Relaxed structures: P-3m1 SiTe2(0001) on R-3m GeSb2Te4(0001)

4 cells of SiTe2(0001) on 3 of GeSb2Te4(0001), with [2-1-10] along [10-10]; the film is strained by −2.6% and −2.6% in the plane and +2.6% along its normal. The learned potential PET-MAD placed the film on the substrate, for up to three pairs of terminations. DFT then relaxed up to 6 Å on each side of the interface, with the rest of the substrate held and the rest of the film rigid, and the same atoms of each slab alone.

The interface (6 Ge, 12 Sb, 8 Si and 40 Te atoms), relaxed in r2SCAN+rVV10:
66
Lattice="0 7.3783 0 -6.3898 -3.6891 0 0 0 51.2" pbc="T T F"
Te -6.388 -1.229 6.576
Te -2.128 -1.229 6.576
Te -4.258 2.46 6.576
Sb -6.384 1.232 8.275
Sb -2.124 1.232 8.275
Sb -4.254 4.921 8.275
Te -6.388 -3.687 10.285
Te -4.258 0.002 10.285
Te -2.129 3.691 10.285
Ge -2.13 -1.23 11.942
Ge -4.26 2.459 11.942
Ge 0 2.459 11.942
Te -4.26 -2.459 13.631
Te -2.13 1.23 13.631
Te 0 4.919 13.631
Sb -4.26 0 15.639
Sb 0 0 15.639
Sb -2.13 3.689 15.639
Te -2.13 -1.23 17.339
Te -4.26 2.459 17.339
Te 0 2.459 17.339
Te -4.26 -2.459 20.295
Te -2.13 1.23 20.295
Te 0 4.919 20.295
Sb -4.26 0 21.995
Sb 0 0 21.995
Sb -2.13 3.689 21.995
Te -2.13 -1.23 24.003
Te -4.26 2.459 24.003
Te 0 2.459 24.003
Ge -4.26 -2.459 25.692
Ge -2.13 1.23 25.692
Ge 0 4.919 25.692
Te -6.377 -3.682 27.36
Te -4.272 0.007 27.363
Te -2.131 3.679 27.364
Sb -2.129 -1.226 29.36
Sb -4.259 2.458 29.371
Sb -0.004 2.462 29.378
Te -4.232 -2.438 31.058
Te -2.134 1.203 31.073
Te -0.029 4.933 31.069
Te -5.146 -2.948 34.688
Te -1.928 -1.078 34.663
Te -5.076 0.754 34.677
Te -1.896 2.653 34.677
Si -6.156 -1.062 36.318
Si -2.955 0.796 36.295
Si -6.177 2.607 36.308
Si -2.983 4.476 36.306
Te -4.012 -1.034 37.935
Te -0.831 0.796 37.936
Te -4.031 2.642 37.933
Te -0.839 4.483 37.938
Te -5.125 -2.946 41.489
Te -1.93 -1.102 41.489
Te -5.125 0.743 41.489
Te -1.93 2.587 41.489
Si -6.189 -1.101 43.147
Si -2.995 0.744 43.147
Si -6.189 2.588 43.147
Si -2.995 4.433 43.147
Te -4.056 -1.1 44.789
Te -0.861 0.745 44.789
Te -4.056 2.589 44.789
Te -0.861 4.434 44.789

The strained slab of P-3m1 SiTe2(0001) alone (8 Si and 16 Te atoms), relaxed in r2SCAN+rVV10:
24
Lattice="0 7.3783 0 -6.3898 -3.6891 0 0 0 23.04" pbc="T T F"
Te -5.107 -2.917 6.457
Te -1.912 -1.073 6.455
Te -5.107 0.772 6.456
Te -1.912 2.617 6.456
Si -6.164 -1.058 8.083
Si -2.969 0.786 8.083
Si -6.164 2.631 8.083
Si -2.969 4.475 8.083
Te -4.024 -1.041 9.711
Te -0.828 0.805 9.711
Te -4.023 2.649 9.711
Te -0.828 4.493 9.71
Te -5.104 -2.921 13.218
Te -1.91 -1.076 13.218
Te -5.104 0.768 13.218
Te -1.91 2.613 13.218
Si -6.169 -1.075 14.877
Si -2.974 0.769 14.877
Si -6.169 2.614 14.877
Si -2.974 4.459 14.877
Te -4.036 -1.074 16.519
Te -0.841 0.77 16.519
Te -4.036 2.615 16.519
Te -0.841 4.459 16.519
